Relaxed structures from a DFT study of Ge on P's site at the P core of the 30° Shockley partial in InP (F-43m)

They can include metastable forms and reference structures, such as a clean host or a free molecule. Learned potentials proposed many of the starting structures, and made any amorphous part.

The defect in the perfect supercell (GeIn288P287, charge +2, net moment 1 μB), relaxed in r2SCAN:
576
Lattice="21.7031 -20.4618 0 21.7031 20.4618 0 0 0 16.707" pbc="T T T"
P 21.704 -17.9 -0.001
In 24.117 -17.05 0
P 16.88 -14.49 -0.002
P 24.113 -14.492 0.001
In 19.292 -13.639 0
In 26.524 -13.642 0.003
P 19.29 -11.08 0
P 26.521 -11.084 0.003
In 14.468 -10.23 -0.001
In 21.702 -10.229 0.002
In 28.932 -10.234 0.005
P 14.468 -7.671 -0.001
P 21.701 -7.671 0.001
P 28.931 -7.675 0.006
In 9.645 -6.822 -0.001
In 16.879 -6.82 0.001
In 24.113 -6.819 0.003
In 31.343 -6.82 0.007
P 9.646 -4.263 -0.001
P 16.879 -4.261 0.001
P 24.112 -4.261 0.002
P 31.324 -4.26 0.028
In 12.057 -3.411 0
In 19.29 -3.409 0.002
In 26.524 -3.41 0.002
In 33.749 -3.428 0.041
P 4.823 -0.852 -0.001
P 12.057 -0.852 0.001
P 19.291 -0.85 0.002
P 26.526 -0.852 0.002
P 33.755 -0.85 0.011
In 7.235 -0.001 0
In 14.468 -0.001 0.001
In 21.703 0.002 0.002
In 28.938 -0.002 0
P 7.233 2.557 0.001
P 14.468 2.559 0.002
P 21.703 2.56 0.001
P 28.938 2.557 -0.001
In 9.644 3.406 0.003
In 16.88 3.409 0.002
In 24.114 3.412 0
In 38.584 3.412 -0.001
P 9.643 5.966 0.003
P 16.881 5.969 0.002
P 24.114 5.969 0
In 12.054 6.812 0.005
In 19.292 6.822 0.001
In 26.525 6.821 -0.001
P 12.055 9.374 0.006
P 19.291 9.381 0
P 26.525 9.379 -0.002
In 14.47 10.209 0.014
In 21.703 10.233 -0.001
P 14.473 12.767 0.017
In 16.877 13.645 -0.002
In 19.305 17.057 0
In 20.497 -17.049 2.088
P 20.496 -14.491 2.088
P 27.73 -14.494 2.09
In 15.674 -13.64 2.088
In 22.908 -13.64 2.09
P 15.674 -11.081 2.087
P 22.905 -11.082 2.09
P 30.141 -11.084 2.092
In 10.851 -10.232 2.087
In 18.085 -10.229 2.089
In 25.316 -10.232 2.092
P 10.852 -7.673 2.087
P 18.085 -7.67 2.089
P 25.315 -7.674 2.092
P 32.554 -7.673 2.093
In 13.262 -6.821 2.088
In 20.496 -6.819 2.09
In 27.725 -6.822 2.094
In 34.966 -6.821 2.098
P 6.03 -4.263 2.086
P 13.263 -4.262 2.088
P 20.495 -4.26 2.09
P 27.713 -4.264 2.099
P 34.962 -4.262 2.129
In 8.441 -3.411 2.088
In 15.674 -3.41 2.089
In 22.906 -3.408 2.091
In 30.119 -3.411 2.109
In 37.374 -3.412 2.083
P 1.207 -0.85 2.087
P 8.44 -0.853 2.088
P 15.674 -0.851 2.09
P 22.908 -0.851 2.09
P 30.14 -0.852 2.092
P 37.377 -0.853 2.084
In 3.619 0.002 2.088
In 10.851 -0.002 2.09
In 18.085 0.001 2.09
In 25.319 0.001 2.089
In 32.549 0.007 2.094
In 39.788 0.002 2.085
P 3.617 2.559 2.088
P 10.851 2.557 2.091
P 18.086 2.56 2.09
P 25.32 2.559 2.089
P 32.553 2.566 2.088
P 39.789 2.56 2.086
In 6.028 3.41 2.09
In 13.261 3.407 2.091
In 20.497 3.412 2.09
In 27.73 3.41 2.087
In 34.967 3.41 2.086
P 13.262 5.966 2.093
P 20.497 5.97 2.089
P 27.731 5.968 2.087
P 34.966 5.97 2.086
In 8.438 6.819 2.092
In 15.675 6.811 2.094
In 22.908 6.822 2.088
In 30.141 6.82 2.085
P 15.679 9.369 2.1
P 22.908 9.38 2.087
P 30.143 9.379 2.086
In 10.848 10.23 2.095
In 18.087 10.232 2.09
In 25.32 10.231 2.087
P 18.086 12.791 2.087
P 25.32 12.789 2.086
In 20.498 13.642 2.087
In 27.731 13.641 2.087
P 20.504 16.2 2.089
In 22.916 17.055 2.086
P 21.703 -17.902 4.175
In 24.114 -17.049 4.177
P 16.88 -14.492 4.175
P 24.113 -14.492 4.177
In 19.291 -13.639 4.176
In 26.524 -13.641 4.179
P 12.057 -11.082 4.175
P 19.29 -11.081 4.177
P 26.524 -11.083 4.179
In 14.468 -10.23 4.176
In 21.701 -10.229 4.179
In 28.935 -10.231 4.181
P 14.468 -7.671 4.176
P 21.7 -7.672 4.179
P 28.936 -7.673 4.181
In 9.645 -6.822 4.176
In 16.88 -6.819 4.178
In 24.111 -6.82 4.181
In 31.346 -6.821 4.182
P 9.647 -4.263 4.175
P 16.879 -4.26 4.178
P 24.105 -4.262 4.182
P 31.343 -4.262 4.186
P 38.586 -4.262 4.171
In 4.826 -3.409 4.175
In 12.057 -3.411 4.177
In 19.29 -3.408 4.178
In 26.513 -3.408 4.186
In 33.753 -3.409 4.199
P 4.823 -0.852 4.176
P 12.057 -0.852 4.178
P 26.523 -0.851 4.18
P 40.995 -0.85 4.173
P 19.291 -0.85 4.178
P 33.758 -0.849 4.177
In 0 0.003 4.175
In 7.235 0 4.177
In 14.468 -0.001 4.178
In 21.702 0.002 4.178
In 28.932 0.002 4.179
In 36.171 0 4.173
P 7.234 2.558 4.178
P 14.469 2.558 4.179
P 21.702 2.56 4.178
P 28.936 2.56 4.177
P 36.172 2.559 4.174
In 9.645 3.409 4.179
In 16.88 3.407 4.18
In 24.113 3.412 4.176
In 31.344 3.415 4.176
In 38.583 3.412 4.175
P 9.645 5.968 4.179
P 16.882 5.966 4.182
P 24.114 5.97 4.176
P 31.348 5.973 4.174
In 12.055 6.819 4.181
In 19.292 6.822 4.178
In 26.525 6.821 4.175
In 33.76 6.821 4.175
P 12.057 9.378 4.181
P 19.292 9.38 4.178
P 26.526 9.379 4.175
In 14.468 10.227 4.183
In 21.704 10.232 4.176
In 28.936 10.231 4.174
P 14.471 12.785 4.184
P 21.704 12.79 4.175
P 28.938 12.789 4.174
In 16.881 13.642 4.177
In 24.115 13.642 4.175
P 24.118 16.2 4.175
In 19.294 17.054 4.173
In 20.498 -17.049 6.263
P 20.497 -14.491 6.264
P 27.731 -14.493 6.266
In 15.675 -13.639 6.263
In 22.908 -13.639 6.265
P 15.674 -11.081 6.264
P 22.907 -11.081 6.266
P 30.143 -11.083 6.268
In 10.851 -10.231 6.263
In 18.085 -10.229 6.265
In 25.319 -10.23 6.267
P 10.852 -7.672 6.264
P 18.085 -7.67 6.266
P 25.318 -7.672 6.268
P 32.555 -7.672 6.269
In 13.262 -6.82 6.265
In 20.496 -6.819 6.267
In 27.729 -6.821 6.269
In 34.967 -6.823 6.27
P 6.032 -4.263 6.262
P 13.263 -4.261 6.265
P 20.493 -4.26 6.268
P 27.725 -4.263 6.27
P 34.972 -4.265 6.265
In 8.442 -3.411 6.264
In 15.673 -3.41 6.266
In 22.902 -3.407 6.27
In 30.134 -3.41 6.271
In 37.381 -3.409 6.259
P 8.441 -0.853 6.265
P 15.674 -0.851 6.267
P 30.142 -0.851 6.266
P 37.378 -0.851 6.261
P 1.207 -0.85 6.262
P 22.906 -0.85 6.268
In 3.618 0.003 6.264
In 10.851 0 6.266
In 18.085 0 6.268
In 25.316 0.003 6.267
In 32.551 0.007 6.261
In 39.79 0.002 6.262
P 3.618 2.56 6.264
P 10.851 2.558 6.266
P 18.086 2.559 6.268
P 25.318 2.56 6.266
P 32.554 2.564 6.262
P 39.789 2.56 6.262
In 6.028 3.411 6.266
In 13.262 3.41 6.267
In 20.497 3.412 6.267
In 27.728 3.412 6.265
In 34.967 3.412 6.262
P 13.263 5.968 6.268
P 20.497 5.97 6.266
P 27.731 5.97 6.264
P 34.967 5.971 6.263
In 8.438 6.821 6.268
In 15.674 6.819 6.268
In 22.909 6.822 6.265
In 30.14 6.824 6.262
P 15.676 9.377 6.27
P 22.909 9.38 6.264
P 30.143 9.382 6.263
In 10.85 10.231 6.269
In 18.087 10.231 6.266
In 25.32 10.231 6.264
P 18.088 12.79 6.264
P 25.321 12.789 6.263
In 20.499 13.643 6.263
In 27.732 13.641 6.263
P 20.502 16.201 6.259
In 22.912 17.055 6.261
P 38.591 -4.261 8.345
In 33.757 -3.405 8.333
P 33.759 -0.846 8.347
P 40.997 -0.849 8.349
In 36.173 0.002 8.349
P 36.173 2.561 8.35
In 31.343 3.42 8.346
P 24.121 16.2 8.346
In 19.298 17.055 8.347
P 21.704 -17.9 8.351
In 24.116 -17.048 8.352
P 16.881 -14.49 8.351
P 24.115 -14.491 8.353
In 19.292 -13.638 8.352
In 26.526 -13.64 8.354
P 12.057 -11.081 8.352
P 19.291 -11.08 8.353
P 26.525 -11.082 8.355
In 14.468 -10.229 8.352
In 21.703 -10.228 8.354
In 28.936 -10.23 8.356
P 14.468 -7.67 8.353
P 21.702 -7.671 8.355
P 28.938 -7.672 8.357
In 9.645 -6.821 8.352
In 16.879 -6.819 8.354
In 24.113 -6.819 8.356
In 31.349 -6.82 8.358
P 9.646 -4.263 8.353
P 16.879 -4.26 8.355
P 24.109 -4.261 8.357
P 31.347 -4.26 8.356
In 4.828 -3.408 8.35
In 12.057 -3.411 8.354
In 19.289 -3.408 8.357
In 26.518 -3.408 8.355
P 4.825 -0.851 8.351
P 12.057 -0.852 8.354
P 26.523 -0.85 8.355
P 19.291 -0.85 8.356
In 0.002 0.004 8.35
In 7.236 0.001 8.353
In 14.468 0 8.355
In 21.702 0.003 8.357
In 28.933 0.003 8.353
P 7.235 2.559 8.353
P 14.468 2.559 8.355
P 21.703 2.561 8.355
P 28.936 2.56 8.352
In 9.645 3.411 8.354
In 16.88 3.409 8.356
In 24.113 3.412 8.355
In 38.584 3.414 8.35
P 9.646 5.969 8.355
P 16.882 5.968 8.355
P 24.114 5.97 8.354
P 31.348 5.976 8.35
In 12.056 6.821 8.355
In 19.292 6.822 8.355
In 26.525 6.821 8.353
In 33.76 6.823 8.35
P 12.057 9.38 8.357
P 19.293 9.38 8.354
P 26.526 9.379 8.352
In 14.468 10.23 8.356
In 21.704 10.232 8.353
In 28.937 10.231 8.353
P 14.471 12.788 8.357
P 21.704 12.79 8.351
P 28.938 12.789 8.352
In 16.881 13.643 8.353
In 24.116 13.642 8.351
In 20.499 -17.047 10.439
P 20.498 -14.489 10.44
P 27.732 -14.492 10.442
In 15.675 -13.637 10.439
In 22.91 -13.638 10.441
P 15.675 -11.079 10.441
P 22.908 -11.08 10.442
P 30.143 -11.082 10.445
In 10.851 -10.231 10.441
In 18.086 -10.228 10.441
In 25.319 -10.23 10.443
P 10.851 -7.672 10.441
P 18.085 -7.669 10.442
P 25.319 -7.672 10.444
P 32.556 -7.67 10.446
In 13.262 -6.82 10.441
In 20.497 -6.818 10.443
In 27.731 -6.821 10.445
In 34.968 -6.817 10.446
P 6.03 -4.262 10.44
P 13.262 -4.261 10.442
P 20.496 -4.26 10.444
P 27.723 -4.262 10.443
P 34.969 -4.258 10.402
In 8.441 -3.411 10.441
In 15.673 -3.409 10.443
In 22.907 -3.408 10.446
In 30.133 -3.409 10.439
In 37.383 -3.409 10.432
P 8.441 -0.852 10.441
P 22.908 -0.85 10.444
P 1.211 -0.849 10.437
P 15.674 -0.85 10.444
P 30.143 -0.85 10.441
P 37.38 -0.85 10.437
In 3.622 0.004 10.439
In 10.851 -0.001 10.442
In 18.085 0.001 10.444
In 25.319 0.002 10.445
In 32.549 0.019 10.426
In 39.791 0.004 10.437
P 3.619 2.561 10.44
P 10.851 2.558 10.443
P 18.086 2.56 10.444
P 25.32 2.559 10.443
P 32.552 2.575 10.434
P 39.791 2.562 10.438
In 6.03 3.412 10.441
In 13.262 3.409 10.443
In 20.497 3.413 10.444
In 27.731 3.411 10.443
In 34.967 3.415 10.437
P 13.262 5.969 10.444
P 20.498 5.971 10.443
P 27.731 5.969 10.441
P 34.967 5.974 10.439
In 8.439 6.821 10.443
In 15.674 6.815 10.444
In 22.909 6.822 10.442
In 30.142 6.821 10.441
P 15.678 9.375 10.441
P 22.909 9.38 10.442
P 30.143 9.379 10.441
In 10.85 10.232 10.444
In 18.087 10.233 10.443
In 25.32 10.232 10.441
P 18.087 12.792 10.441
P 25.321 12.79 10.44
In 20.499 13.643 10.439
In 27.732 13.641 10.44
P 20.514 16.201 10.427
In 22.922 17.056 10.435
P 21.706 -17.898 12.527
In 24.119 -17.047 12.528
P 16.881 -14.487 12.527
P 24.115 -14.49 12.53
In 19.293 -13.637 12.528
In 26.527 -13.64 12.53
P 12.057 -11.082 12.529
P 19.291 -11.079 12.53
P 26.524 -11.081 12.532
In 14.468 -10.23 12.529
In 21.703 -10.228 12.531
In 28.936 -10.23 12.532
P 14.468 -7.671 12.53
P 21.703 -7.67 12.532
P 28.938 -7.671 12.534
In 9.645 -6.821 12.529
In 16.879 -6.819 12.531
In 24.114 -6.819 12.533
In 31.351 -6.816 12.536
P 9.646 -4.262 12.53
P 16.879 -4.26 12.531
P 24.113 -4.261 12.534
P 31.345 -4.257 12.523
P 38.615 -4.256 12.508
In 4.826 -3.409 12.529
In 12.056 -3.411 12.531
In 19.29 -3.408 12.532
In 26.525 -3.409 12.536
In 33.772 -3.397 12.486
P 4.824 -0.851 12.528
P 12.057 -0.851 12.531
P 26.527 -0.851 12.532
P 19.291 -0.85 12.532
P 33.754 -0.83 12.508
P 41.002 -0.845 12.524
In 0.009 0.007 12.525
In 7.236 0 12.53
In 14.468 0 12.532
In 21.703 0.002 12.533
In 28.939 -0.001 12.532
In 36.172 0.004 12.524
P 7.234 2.558 12.53
P 14.469 2.56 12.532
P 21.703 2.56 12.532
P 28.938 2.558 12.53
P 36.174 2.566 12.525
In 9.645 3.408 12.531
In 16.88 3.41 12.533
In 24.114 3.412 12.531
In 31.348 3.41 12.53
In 38.586 3.417 12.526
P 9.644 5.968 12.532
P 16.881 5.97 12.533
P 24.114 5.97 12.53
P 31.349 5.969 12.53
In 12.055 6.816 12.532
In 19.293 6.823 12.532
In 26.525 6.821 12.53
In 33.76 6.821 12.528
P 12.055 9.378 12.534
P 19.292 9.382 12.531
P 26.526 9.379 12.529
In 14.469 10.218 12.529
In 21.703 10.233 12.53
In 28.936 10.231 12.529
P 14.47 12.78 12.531
P 21.703 12.791 12.528
P 28.937 12.789 12.529
In 16.878 13.646 12.53
In 24.115 13.643 12.528
P 24.118 16.201 12.527
In 19.319 17.059 12.514
In 20.507 -17.041 14.617
P 20.499 -14.485 14.617
P 27.727 -14.497 14.62
In 15.674 -13.64 14.617
In 22.912 -13.637 14.619
P 15.674 -11.081 14.617
P 22.908 -11.079 14.62
P 30.13 -11.093 14.622
In 10.851 -10.232 14.617
In 18.086 -10.229 14.618
In 25.32 -10.229 14.621
P 10.851 -7.672 14.618
P 18.085 -7.67 14.619
P 25.319 -7.671 14.621
P 32.538 -7.697 14.626
In 34.956 -6.863 14.636
In 13.262 -6.821 14.618
In 20.497 -6.819 14.62
In 27.731 -6.82 14.623
P 6.03 -4.263 14.617
P 13.263 -4.261 14.619
P 20.496 -4.26 14.62
P 27.735 -4.262 14.622
Ge 34.961 -4.254 14.623
In 8.441 -3.411 14.618
In 15.673 -3.41 14.62
In 22.907 -3.409 14.622
In 30.153 -3.414 14.624
In 37.417 -3.39 14.593
P 1.207 -0.85 14.616
P 8.44 -0.852 14.619
P 15.674 -0.85 14.62
P 22.909 -0.851 14.621
P 30.146 -0.854 14.62
P 37.397 -0.827 14.612
In 3.62 0.001 14.617
In 10.851 -0.001 14.62
In 18.086 0.001 14.621
In 25.32 0.001 14.621
In 32.561 -0.011 14.618
In 39.807 0.02 14.612
P 3.616 2.559 14.618
P 10.851 2.559 14.62
P 18.086 2.56 14.62
P 25.32 2.559 14.619
P 32.556 2.554 14.616
P 39.796 2.576 14.615
In 6.028 3.407 14.619
In 13.262 3.408 14.621
In 20.498 3.412 14.62
In 27.731 3.41 14.618
In 34.966 3.409 14.616
P 13.262 5.97 14.621
P 20.497 5.971 14.62
P 27.731 5.968 14.618
P 34.966 5.969 14.616
In 8.435 6.81 14.621
In 15.674 6.817 14.621
In 22.909 6.822 14.619
In 30.142 6.821 14.617
P 15.674 9.38 14.622
P 22.909 9.38 14.618
P 30.143 9.379 14.617
In 10.839 10.207 14.625
In 18.086 10.234 14.62
In 25.32 10.232 14.617
P 18.085 12.793 14.618
P 25.32 12.79 14.617
In 20.497 13.644 14.616
In 27.731 13.641 14.617
P 20.5 16.203 14.614
In 22.914 17.054 14.616
P 12.057 -11.083 16.705
P 38.594 -4.257 16.705
In 4.825 -3.41 16.705
P 40.997 -0.848 16.704
In 0.005 0.005 16.705
In 36.169 -0.006 16.702
P 36.172 2.558 16.704
In 31.348 3.409 16.703
P 31.349 5.969 16.704
In 33.76 6.82 16.705
In 28.936 10.231 16.705
P 21.703 12.791 16.705
P 28.937 12.789 16.705
In 24.115 13.642 16.705
P 24.116 16.2 16.704
